Relaxed structures: amorphous SiO2/HfO2 with an oxide layer of 75% Ho and 25% Mo

Each slab has the added oxide between SiO2 below and HfO2 above. Learned potentials melted, quenched and relaxed it. DFT then relaxed only its middle, for up to 12 steps.

A slab (Hf24Ho6Mo2O111Si24), relaxed in r2SCAN:
167
Lattice="10.5 0 0 0 10.5 0 0 0 30" pbc="T T F"
O 1.498 8.148 5.398
O 4.139 8.991 5.527
O 9.318 9.075 5.5
O 3.448 6.298 5.818
O 6.758 9.815 5.767
Si 2.994 7.885 6.001
Si 0.307 8.926 6.189
O 0.81 10.486 6.292
Si 8.231 9.89 6.426
Si 5.265 9.789 6.454
O 5.073 0.924 6.628
O 8.931 0.849 6.817
O 4.364 3.748 6.858
O 0.397 2.699 7.07
Si 3.603 5.219 7.079
Si 0.012 1.104 7.181
Si 4.455 2.186 7.465
O 2.082 4.79 7.509
O 2.825 8.132 7.608
O 10.45 8.149 7.607
O 2.952 1.601 7.663
O 5.263 8.869 7.831
O 8.076 9.159 7.859
Si 1.056 3.74 8.179
O 4.382 6.175 8.186
O 8.307 6.559 8.278
Si 9.045 8.014 8.437
Si 4.171 7.804 8.467
O 0.596 0.721 8.679
O 5.297 2.321 8.864
Si 2.056 1.378 8.997
O 6.665 4.502 8.979
O 10.365 4.466 8.985
O 1.818 2.928 9.42
Si 7.523 5.783 9.485
Si 5.714 3.546 9.852
O 2.853 0.328 9.981
O 9.224 8.419 9.991
O 4.126 7.702 10.075
O 6.333 6.622 10.244
O 4.528 4.617 10.331
Si 10.16 5 10.519
O 8.617 5.497 10.607
Si 4.817 6.201 10.613
O 0.711 6.264 10.651
O 1.396 8.835 10.918
O 6.477 2.999 11.152
Si 2.215 10.178 11.4
O 10.352 3.938 11.647
Si 8.874 8.834 11.551
O 5.466 0.679 11.749
Si 0.824 7.517 11.653
O 7.339 8.63 11.856
Ho 5.317 9.12 11.888
O 1.415 0.909 11.956
O 9.327 10.347 11.985
O 4.424 6.51 12.151
Si 6.279 1.901 12.342
O 9.919 7.852 12.38
O 3.205 9.564 12.567
Ho 1.254 2.838 12.673
O 1.847 7.135 12.906
O 2.703 4.607 13.035
O 7.625 1.459 13.1
Si 3.163 6.098 13.16
Si 8.994 0.629 13.382
O 5.491 2.72 13.553
O 10.055 1.723 13.947
O 5.741 9.439 14.082
O 3.691 6.811 14.528
O 8.724 9.952 14.53
Ho 2.3 8.72 14.648
O 2.019 2.519 14.655
Si 5.699 2.897 15.125
O 0.711 9.964 15.353
O 8.88 5.821 15.576
Mo 5.393 10.122 15.616
Si 2.736 3.428 15.731
O 4.367 3.708 15.67
O 6.971 3.7 15.699
O 3.664 10.118 15.678
O 5.809 1.418 15.863
Si 9.663 9.707 15.874
O 2.122 4.914 16.012
Ho 0.307 1.796 16.058
Ho 3.952 6.084 16.553
O 6.257 6.06 16.599
Mo 7.752 5.141 16.699
O 2.342 7.674 16.721
O 9.573 8.292 16.677
O 5.934 8.94 16.808
O 9.36 0.449 16.86
Ho 0.291 5.796 16.874
O 2.322 2.562 17.022
O 9.52 3.709 16.954
O 8.563 6.296 18.13
O 7.394 4.256 18.535
O 4.199 7.079 18.513
O 4.114 4.424 18.564
O 0.646 7.038 18.617
O 7.539 1.781 18.694
O 0.546 1.892 18.657
O 0.826 4.494 18.664
O 0.699 9.545 18.669
O 4.06 9.609 18.667
O 4.17 1.876 18.775
Hf 2.377 8.281 18.751
Hf 9.493 8.317 18.778
O 7.632 9.237 18.816
Hf 9.29 2.917 18.884
Hf 5.746 8.448 18.884
Hf 2.37 2.999 19
Hf 5.846 2.889 19.152
O 6.121 6.78 20.032
Hf 4.196 5.681 20.128
Hf 7.797 5.651 20.118
Hf 7.672 0.333 20.191
Hf 0.606 0.402 20.179
Hf 4.054 0.417 20.232
Hf 0.712 5.738 20.228
O 2.464 6.838 20.284
O 9.339 1.503 20.434
O 2.323 1.563 20.446
O 9.38 6.868 20.41
O 9.359 4.236 20.507
O 5.904 1.486 20.573
O 5.866 4.272 20.643
O 2.387 9.53 20.624
O 5.798 9.495 20.615
O 9.44 9.524 20.593
O 2.46 4.322 20.653
O 0.65 0.163 22.3
O 4.135 0.155 22.294
O 7.655 0.157 22.299
O 0.652 5.412 22.294
O 4.152 5.408 22.298
O 7.633 5.411 22.299
O 0.646 2.889 22.497
O 4.145 2.879 22.481
O 7.64 2.885 22.487
O 0.65 8.135 22.487
O 4.149 8.131 22.489
O 7.652 8.135 22.497
Hf 2.398 4.002 22.778
Hf 5.89 4.004 22.782
Hf 9.393 4 22.78
Hf 5.898 9.246 22.778
Hf 2.399 9.253 22.78
Hf 9.402 9.254 22.786
Hf 0.647 1.416 23.883
Hf 4.143 1.415 23.875
Hf 7.643 1.418 23.878
Hf 0.65 6.668 23.877
Hf 4.148 6.664 23.882
Hf 7.647 6.664 23.884
O 5.893 0.124 24.242
O 2.4 5.375 24.249
O 9.396 5.375 24.246
O 2.394 0.124 24.255
O 9.4 0.126 24.257
O 2.4 2.567 24.306
O 5.89 2.565 24.306
O 9.389 2.565 24.305
O 5.893 5.372 24.26
O 2.398 7.817 24.308
O 5.897 7.814 24.309
O 9.403 7.814 24.309

A slab (Hf24Ho6Mo2O111Si24), relaxed in r2SCAN:
167
Lattice="10.5 0 0 0 10.5 0 0 0 30" pbc="T T F"
O 9.98 6.447 5.37
O 8.835 9.25 5.391
O 1.002 4.284 5.716
O 8.344 1.584 5.798
Si 9.176 7.733 6.009
O 3.7 4.014 6.134
O 8.813 4.104 6.112
O 4.013 0.08 6.172
O 2.123 1.965 6.237
Si 10.143 5.045 6.211
O 7.734 7.048 6.201
O 5.351 8.254 6.165
Si 8.335 0.041 6.32
O 6.27 3.27 6.382
Si 2.203 3.553 6.542
Si 7.845 2.907 6.633
O 1.362 9.98 6.596
O 6.756 10.362 6.659
Si 2.582 0.539 6.824
O 5.545 5.747 6.752
Si 5.262 9.753 6.788
Si 6.294 7.138 6.882
Si 5.084 4.227 6.95
O 10.095 8.07 7.305
O 9.394 0.018 7.575
Si 0.196 9.522 7.661
O 10.331 5.324 7.813
O 1.98 3.914 8.13
O 7.871 2.614 8.248
O 2.798 0.661 8.424
O 6.611 7.559 8.429
O 4.989 9.603 8.375
O 4.756 4.007 8.52
Si 0.583 4.335 8.86
O 10.26 2.956 9.033
O 0.914 9.46 9.11
Si 6.087 8.803 9.316
Si 8.753 2.823 9.573
O 7.426 9.726 9.576
Si 2.014 0.152 9.779
Si 4.481 4.483 10.018
O 3.01 5.237 10.085
O 8.44 4.256 10.269
O 0.443 5.103 10.341
O 8.627 1.462 10.428
O 5.517 5.631 10.448
O 0.843 0.947 10.57
O 6.068 1.174 10.654
O 9.053 6.93 10.733
O 5.51 8.255 10.711
Si 7.454 0.391 10.767
Ho 9.782 8.887 10.807
O 3.117 10.215 10.867
O 4.448 3.22 11.001
Si 9.348 5.389 11.051
O 1.249 7.635 11.14
Mo 2.197 6.211 11.45
Si 5.447 6.846 11.549
Si 5.474 2.21 11.794
O 7.934 9.978 11.994
O 3.83 6.776 12.067
Si 0.591 0.982 12.264
Si 3.341 0.231 12.47
O 6.658 2.969 12.509
O 10.462 9.978 12.528
O 9.267 5.058 12.618
O 4.634 1.181 12.698
O 2.117 1.259 12.717
O 6.503 6.593 12.675
O 10.245 2.202 12.832
O 1.559 5.331 12.773
O 3.364 9.531 13.483
Ho 7.065 4.704 13.649
Ho 0.045 3.925 14.058
Ho 8.486 9.45 14.086
O 5.073 4.594 14.401
O 6.712 8.668 14.761
O 1.168 0.163 14.97
O 4.154 7.553 15.076
O 1.919 4.652 15.231
O 8.524 4.173 15.259
Hf 3.724 5.552 15.255
O 9.426 7.739 15.322
Ho 2.808 9.39 15.511
O 9.105 0.186 15.71
Si 5.584 8.115 15.729
Si 0.088 0.913 15.834
O 0.009 2.55 15.841
O 1.566 7.529 16.095
O 4.963 9.475 16.497
O 5.966 6.85 16.658
Mo 10.435 7.277 16.671
Hf 8.809 3.535 17.125
O 10.249 5.537 17.063
O 3.827 5.011 17.155
O 0.36 0.536 17.392
Ho 1.749 4.133 17.378
O 3.027 0.086 17.567
O 8.131 1.749 17.609
Si 4.645 10.465 17.799
O 5.492 1.318 17.852
O 7.651 8.883 18.001
Hf 8.843 10.427 18.023
O 10.294 8.328 18.126
Hf 5.038 6.187 18.344
O 2.85 2.58 18.449
O 10.423 3.201 18.372
O 7.271 3.971 18.489
O 3.56 7.414 18.518
Hf 1.57 1.026 18.94
O 4.963 9.674 19.19
Hf 6.749 1.939 19.309
O 6.866 6.582 19.317
O 10.139 0.136 19.632
O 1.791 4.752 19.617
O 7.515 0.188 19.713
O 4.943 4.846 19.869
Hf 6.939 8.64 19.884
O 2.05 10.003 20.044
Hf 3.434 3.563 20.138
Hf 3.451 8.533 20.136
Hf 10.484 3.942 20.238
Hf 7.321 4.88 20.318
O 9.186 5.408 20.269
Hf 0.102 8.816 20.257
O 5.176 2.332 20.583
O 8.491 2.838 20.552
O 8.759 8.098 20.647
O 1.585 2.348 20.662
O 1.66 7.598 20.687
O 5.206 7.742 20.752
O 3.44 3.712 22.297
O 6.944 3.716 22.299
O 10.441 3.713 22.293
O 3.455 8.966 22.304
O 6.95 8.967 22.309
O 10.446 8.963 22.306
O 3.446 1.19 22.494
O 6.946 1.193 22.5
O 10.446 1.189 22.488
O 3.446 6.442 22.491
O 6.946 6.443 22.499
O 10.446 6.442 22.492
Hf 1.695 2.307 22.778
Hf 5.195 2.308 22.785
Hf 8.697 2.308 22.782
Hf 1.697 7.558 22.786
Hf 5.197 7.559 22.791
Hf 8.697 7.561 22.792
Hf 3.442 4.972 23.878
Hf 6.944 4.973 23.883
Hf 10.444 4.971 23.876
Hf 3.447 10.224 23.886
Hf 6.948 10.225 23.89
Hf 10.448 10.226 23.884
O 1.693 3.682 24.247
O 1.694 0.875 24.309
O 5.194 0.875 24.314
O 8.701 0.876 24.311
O 5.193 3.682 24.252
O 8.695 3.684 24.25
O 1.695 6.122 24.307
O 5.192 6.122 24.314
O 8.697 6.123 24.311
O 1.699 8.933 24.255
O 5.198 8.935 24.26
O 8.698 8.934 24.264

A slab (Hf24Ho6Mo2O111Si24), relaxed in r2SCAN:
167
Lattice="10.5 0 0 0 10.5 0 0 0 30" pbc="T T F"
O 6.786 10.088 5.433
O 9.535 0.22 5.638
O 4.285 0.281 5.626
O 1.712 0.873 5.561
O 4.627 8.132 5.692
O 4.343 5.45 5.94
O 7.779 2.079 5.992
O 3.583 2.873 5.985
O 2.183 6.984 6.008
Si 5.308 9.598 6.044
Si 8.001 0.454 6.171
Si 3.167 1.306 6.194
O 9.868 6.897 6.317
Si 0.483 0.132 6.373
Si 3.774 6.914 6.404
O 8.024 4.979 6.584
O 0.832 9.074 6.646
Si 4.42 4.039 6.768
Si 0.841 7.464 6.796
Si 7.532 3.424 6.916
O 5.934 3.531 6.974
Si 8.569 6.41 7.207
O 7.524 7.674 7.449
O 5.565 9.463 7.641
O 7.997 10.326 7.7
O 0.487 0.898 7.82
O 3.092 1.121 7.799
O 3.866 6.94 8.049
Si 7.041 9.083 8.202
O 8.294 2.97 8.268
O 3.903 4.361 8.282
O 1.005 6.893 8.319
O 9.058 6.115 8.717
Si 1.804 0.98 8.764
Si 3.947 5.738 9.155
Si 10.403 6.518 9.518
O 1.811 2.424 9.659
O 6.859 8.688 9.733
O 1.994 10.232 9.778
Si 8.377 2.84 9.936
O 5.354 6.215 9.856
O 9.585 1.848 10.211
O 4.353 2.425 10.176
Si 3.02 3.314 10.337
O 6.896 2.312 10.391
O 3.126 4.993 10.373
O 0.598 5.415 10.396
Si 6.094 7.492 10.536
O 9.728 7.683 10.511
O 8.558 4.147 10.948
Si 5.57 2.046 11.209
O 4.921 8.274 11.341
Si 1.95 9.565 11.303
O 7.228 6.921 11.511
O 1.858 7.984 11.521
O 5.64 0.482 11.665
Ho 0.399 2.094 11.792
Si 8.783 7.347 11.808
O 2.594 3.183 11.943
O 0.757 10.397 12.035
O 3.286 10.101 12.123
Si 4.838 9.685 12.201
Ho 1.289 5.926 12.332
O 5.184 2.991 12.51
Si 9.006 4.317 12.548
O 9.437 6.046 12.511
O 8.86 2.478 12.849
O 0.142 4.068 12.843
O 8.771 8.554 12.867
Si 3.754 3.48 13.126
O 3.658 5.051 13.511
O 7.762 4.599 13.649
O 5.42 9.128 13.613
Ho 0.1 9.477 13.907
O 0.369 1.507 14.217
O 3.289 2.331 14.217
Ho 4.707 7.039 14.154
O 0.982 7.242 14.232
O 8.731 0.229 14.251
Si 9.171 1.769 14.272
Ho 7.487 9.045 14.638
O 6.794 6.829 14.725
Si 7.593 5.405 15.037
O 1.88 10.205 15.122
Mo 1.972 1.76 15.429
O 8.719 2.586 15.538
O 9.363 8.42 15.638
O 1.468 3.414 15.675
O 9.088 5.52 15.72
O 3.964 8.061 15.787
Hf 0.093 6.939 15.909
O 6.436 0.229 16.084
O 6.633 4.748 16.208
Hf 2.921 9.44 16.624
O 3.139 1.152 16.679
Ho 9.992 3.571 16.832
O 0.641 1.535 17.057
O 1.368 8.172 17.112
O 0.779 5.412 17.243
Mo 6.086 0.648 17.718
O 5.851 2.414 17.854
O 4.676 9.998 18.003
Hf 6.795 4.517 18.142
O 8.34 3.307 18.398
O 7.826 6.163 18.527
O 7.514 10.454 18.559
O 2.848 3.081 18.671
O 2.923 6.557 18.751
O 2.274 9.959 18.771
Hf 1.435 1.458 18.862
Hf 1.717 4.866 18.903
Hf 1.343 8.013 19.124
O 0.359 3.346 19.225
O 9.972 8.584 19.418
O 5.256 4.732 19.589
O 10.248 0.958 19.848
O 0.397 6.224 19.786
O 5.109 1.146 20.022
Hf 8.911 6.646 20.096
O 5.057 8.255 20.093
Hf 3.991 9.95 20.117
Hf 8.755 10.058 20.148
Hf 4.139 2.897 20.188
Hf 9.116 2.881 20.203
Hf 4.226 6.497 20.252
O 2.657 1.352 20.656
O 7.898 1.367 20.74
O 8.239 4.726 20.702
O 2.844 4.769 20.718
O 2.58 8.277 20.723
O 7.871 8.281 20.737
O 3.9 3.033 22.327
O 9.152 3.029 22.323
O 3.901 6.532 22.325
O 9.15 6.528 22.323
O 3.9 10.03 22.326
O 9.15 10.028 22.324
O 1.372 3.029 22.522
O 6.623 3.028 22.52
O 1.373 6.531 22.52
O 6.622 6.529 22.519
O 1.372 10.031 22.521
O 6.621 10.029 22.519
Hf 2.485 1.28 22.81
Hf 7.735 1.279 22.806
Hf 2.485 4.782 22.81
Hf 7.736 4.779 22.806
Hf 2.486 8.281 22.808
Hf 7.735 8.28 22.806
Hf 5.15 3.029 23.911
Hf 10.398 3.028 23.909
Hf 5.149 6.528 23.91
Hf 10.398 6.528 23.909
Hf 5.149 10.028 23.91
Hf 10.399 10.028 23.91
O 1.043 1.278 24.333
O 3.851 1.282 24.284
O 6.294 1.279 24.332
O 9.101 1.282 24.281
O 1.042 4.779 24.331
O 3.851 4.786 24.285
O 6.294 4.778 24.331
O 9.101 4.781 24.282
O 1.043 8.279 24.333
O 3.852 8.282 24.285
O 6.295 8.278 24.329
O 9.101 8.28 24.281

A slab (Hf24Ho6Mo2O111Si24), relaxed in r2SCAN:
167
Lattice="10.5 0 0 0 10.5 0 0 0 29" pbc="T T F"
O 10.209 9.089 5.068
O 5.078 9.391 5.133
O 7.659 10.104 5.058
O 9.969 1.146 5.155
O 5.818 1.536 5.173
O 4.571 6.675 5.249
O 2.568 8.235 5.268
O 1.618 2.688 5.418
Si 6.171 0 5.634
O 4.926 4.071 5.62
Si 9.177 10.267 5.588
O 2.42 5.132 5.66
Si 4.148 8.184 5.722
O 7.561 3.459 5.808
Si 1.2 8.951 5.782
O 1.77 10.483 5.794
Si 0.911 1.338 5.924
Si 6.017 2.934 6.012
Si 4.015 5.354 6.037
Si 1.333 4.062 6.253
O 10.188 4.301 6.26
Si 8.727 3.839 6.897
O 0.701 8.116 7.086
O 9.097 10.41 7.228
O 6.209 0.022 7.264
O 4.386 8.223 7.345
O 0.667 1.459 7.524
O 5.759 2.565 7.583
O 4.184 5.686 7.646
O 1.819 3.884 7.775
O 8.077 5.046 7.758
O 8.884 2.545 7.87
Si 9.695 1.157 8.114
Si 5.887 1.155 8.374
Si 4.749 7.035 8.405
O 6.361 6.863 8.616
Si 0.97 7.788 8.621
O 1.682 6.27 8.79
O 4.446 0.924 9.034
Si 7.226 5.554 9.02
O 1.827 9.054 9.143
O 6.178 4.374 9.244
Si 2.1 4.728 9.161
O 10.082 7.652 9.473
O 6.965 0.992 9.559
O 9.916 0.745 9.66
O 3.582 4.191 9.71
O 3.968 7.37 9.801
Ho 2.649 0.472 9.931
Si 5.071 4.058 10.33
O 8.049 5.741 10.398
O 1.259 4.292 10.52
O 5.609 2.704 11.044
Si 10.38 7.908 11.044
Si 3.068 8.078 11.04
Si 6.568 1.402 11.077
Si 9.503 0.417 11.199
O 1.455 7.738 11.297
O 3.351 9.611 11.33
O 9.534 9.29 11.433
O 2.4 2.052 11.505
O 5.22 5.213 11.458
O 8.171 1.357 11.587
Si 1.816 3.503 11.876
Si 8.286 5.939 11.986
O 9.697 6.829 12.06
O 5.833 0.447 12.156
O 10.475 1.042 12.268
O 3.632 7.183 12.312
Si 4.131 5.711 12.521
O 3.003 4.495 12.659
O 8.411 4.588 12.885
O 7.305 6.825 12.891
O 0.764 3.363 13.082
Ho 9.274 2.595 13.385
O 6.902 2.405 13.653
O 7.747 10.033 13.729
Ho 1.527 0.965 13.864
O 0.916 9.389 13.915
Mo 6.454 0.697 13.957
O 4.786 5.492 14.003
Ho 8.957 8.17 13.979
O 3.428 2.292 14.211
Ho 6.987 5.242 14.605
Mo 3.852 3.885 14.758
O 5.086 0.174 15.014
O 10.072 1.476 15.071
O 0.068 7.069 15.329
O 7.853 6.954 15.438
O 5.336 3.659 15.625
O 7.269 1.115 15.742
Hf 1.009 8.875 15.767
O 9.415 9.269 15.786
O 2.199 0.255 15.925
O 2.671 4.365 15.936
O 8.472 4.462 16.276
Hf 9.062 0.542 16.57
O 2.626 7.91 16.558
Hf 9.321 6.331 16.657
Hf 5.676 0.406 16.994
O 7.334 9.979 17.575
O 0.342 10.077 17.592
O 4.873 9.095 17.654
Hf 2.187 0.664 17.833
O 0.43 5.512 17.782
O 6.339 2.246 17.922
O 6.548 5.372 17.897
Si 3.49 8.232 17.889
O 9.146 1.994 18.079
O 1.453 2.531 18.058
Hf 7.705 3.711 18.052
Ho 2.354 4.631 18.131
O 4.096 1.215 18.189
O 9.083 7.15 18.503
O 3.801 6.748 18.593
O 2.52 9.273 18.754
O 4.094 4.049 19.264
Hf 5.417 5.757 19.431
Hf 7.131 9.312 19.427
Hf 0.006 2.518 19.489
O 9.094 4.133 19.469
Hf 0.341 9.281 19.515
Hf 5.17 2.352 19.576
Hf 10.181 5.882 19.604
O 8.972 9.77 19.595
O 6.311 0.538 20.047
O 1.055 0.674 19.956
O 6.497 3.909 20.026
O 1.123 4.196 20.029
O 6.472 7.458 20.021
O 0.948 7.44 20.066
O 5.163 2.282 21.692
O 10.412 2.28 21.688
O 5.166 5.78 21.691
O 10.418 5.783 21.691
O 5.166 9.283 21.693
O 10.415 9.284 21.691
O 2.441 2.282 21.89
O 7.691 2.281 21.888
O 2.445 5.78 21.889
O 7.694 5.781 21.886
O 2.444 9.282 21.889
O 7.692 9.281 21.895
Hf 1.33 0.53 22.174
Hf 6.58 0.531 22.178
Hf 1.33 4.031 22.175
Hf 6.58 4.031 22.175
Hf 1.332 7.531 22.175
Hf 6.582 7.531 22.177
Hf 3.916 2.281 23.279
Hf 9.167 2.28 23.276
Hf 3.918 5.779 23.278
Hf 9.167 5.78 23.276
Hf 3.918 9.281 23.278
Hf 9.17 9.28 23.279
O 10.466 0.532 23.648
O 5.213 4.03 23.648
O 10.463 4.031 23.646
O 5.215 7.529 23.649
O 10.465 7.532 23.647
O 2.772 0.531 23.701
O 5.214 0.533 23.65
O 8.024 0.533 23.703
O 2.771 4.032 23.704
O 8.022 4.031 23.699
O 2.774 7.532 23.7
O 8.023 7.528 23.703

A slab (Hf24Ho6Mo2O111Si24), relaxed in r2SCAN:
167
Lattice="10.5 0 0 0 10.5 0 0 0 30" pbc="T T F"
O 7.376 3.233 5.351
O 6.539 0.26 5.76
Si 7.037 1.801 6.136
O 9.09 5.178 6.252
O 6.461 5.6 6.306
Si 7.638 4.477 6.392
O 8.537 1.467 6.664
O 10.352 9.984 6.721
O 4.227 7.091 6.765
O 6.605 8.215 6.824
O 0.634 2.072 6.945
O 5.668 2.308 6.876
O 10.481 7.232 6.98
Si 6.073 9.755 6.976
Si 5.798 6.813 7.135
O 4.453 9.65 7.113
O 2.06 8.692 7.246
Si 9.944 0.983 7.251
O 3.15 3.108 7.341
O 0.946 4.693 7.353
Si 10.15 5.696 7.377
Si 0.469 8.68 7.497
Si 3.575 8.362 7.583
Si 1.544 3.213 7.682
O 7.687 3.846 7.89
Si 4.573 2.698 8.002
O 6.627 10.364 8.392
O 5.784 6.479 8.742
O 9.738 0.863 8.851
O 5.279 3.87 8.917
O 9.519 5.755 8.87
O 4.537 1.378 8.958
O 0.088 8.867 9.079
O 3.736 7.984 9.172
O 1.504 2.949 9.27
Si 6.876 3.673 9.275
Si 5.978 0.838 9.524
O 6.958 2.128 9.756
Si 4.807 7.045 9.937
Si 10.414 10.283 9.894
O 1.388 0.479 10.236
O 7.49 4.692 10.324
Si 8.805 5.641 10.3
Si 1.318 2.054 10.602
O 6.009 0.048 10.892
O 4.096 5.928 10.858
O 8.314 7.029 10.932
O 5.571 7.975 11.011
O 10.312 2.397 11.116
O 9.681 10.115 11.286
O 9.823 4.972 11.362
Si 6.014 9.261 11.839
O 2.213 2.362 11.943
Si 9.786 3.544 12.091
Si 3.866 5.904 12.482
Si 8.326 7.479 12.487
O 7.427 8.848 12.545
O 8.352 3.083 12.653
O 2.862 4.675 12.8
O 3.118 7.307 12.929
O 9.815 7.869 12.956
O 5.086 9.793 13.051
Si 2.027 3.392 13.22
O 0.377 3.723 13.321
O 5.204 5.712 13.313
Ho 10.11 9.961 13.315
O 7.965 6.376 13.654
O 6.879 1.236 13.825
Si 8.126 2.246 14.052
Si 5.666 0.229 14.242
Si 2.273 7.554 14.286
O 9.501 1.425 14.391
O 1.318 8.939 14.409
O 4.404 1.222 14.625
O 1.305 6.322 14.589
O 2.225 2.848 14.741
Ho 6.512 5.2 14.829
Ho 9.824 6.803 14.944
O 7.973 3.44 15.143
O 8.757 9.061 15.107
O 6.074 9.742 15.415
O 4.692 4.004 15.65
O 3.212 7.758 15.628
Ho 0 3.18 15.701
Mo 4.122 2.406 16.022
O 10.116 5.181 16.486
O 6.434 6.558 16.582
Ho 4.893 8.594 16.64
Ho 1.564 8.99 16.708
Mo 8.643 9.596 16.775
O 7.641 0.546 16.902
O 10.119 7.768 16.919
O 3.338 10.171 16.955
O 10.243 10.378 16.989
O 5.433 1.835 17.092
O 2.866 2.326 17.295
O 10.343 2.432 17.627
O 7.825 8.473 18.041
Hf 10.431 6.216 18.172
O 1.838 7.457 18.409
Hf 6.663 6.389 18.523
O 4.799 7.476 18.604
O 5.205 9.991 18.607
Hf 3.324 0.708 18.691
O 1.571 4.958 18.697
O 5.073 4.988 18.718
O 8.516 5.477 18.739
O 1.494 10.066 18.735
Hf 6.634 0.959 18.765
Hf 10.499 1.064 18.961
O 8.59 0.225 19.124
Hf 3.275 6.135 19.124
O 7.125 2.772 19.508
O 4.779 1.862 19.616
O 1.885 1.889 19.656
O 10.111 7.745 19.783
Hf 5.247 3.671 20.218
Hf 8.58 4.024 20.225
O 6.844 7.671 20.21
Hf 1.454 8.699 20.215
Hf 8.509 8.976 20.185
O 10.01 2.578 20.276
Hf 1.339 3.671 20.255
Hf 5.047 8.778 20.256
O 3.307 4.616 20.631
O 3.212 7.446 20.61
O 3.325 10.051 20.575
O 10.32 5.051 20.719
O 6.673 10.234 20.674
O 6.787 4.95 20.76
O 10.376 10.082 20.765
O 8.535 3.745 22.348
O 5.041 8.992 22.349
O 1.538 3.739 22.354
O 5.032 3.74 22.353
O 1.533 8.991 22.351
O 8.531 8.993 22.351
O 5.037 1.016 22.544
O 8.535 1.021 22.535
O 1.538 6.265 22.546
O 5.035 6.267 22.542
O 8.534 6.268 22.544
O 1.534 1.016 22.551
Hf 3.286 5.151 22.839
Hf 6.784 5.152 22.834
Hf 10.285 5.154 22.834
Hf 3.284 10.403 22.834
Hf 6.787 10.4 22.833
Hf 10.283 10.403 22.835
Hf 1.535 2.488 23.938
Hf 5.037 2.485 23.936
Hf 8.535 2.487 23.93
Hf 1.535 7.737 23.934
Hf 5.037 7.737 23.934
Hf 8.534 7.737 23.935
O 3.284 3.779 24.312
O 6.783 3.777 24.304
O 10.283 3.78 24.305
O 3.285 9.03 24.303
O 6.784 9.029 24.309
O 10.28 9.03 24.306
O 3.287 1.338 24.362
O 6.79 1.336 24.359
O 10.28 1.339 24.361
O 3.287 6.589 24.362
O 6.784 6.586 24.361
O 10.285 6.589 24.36
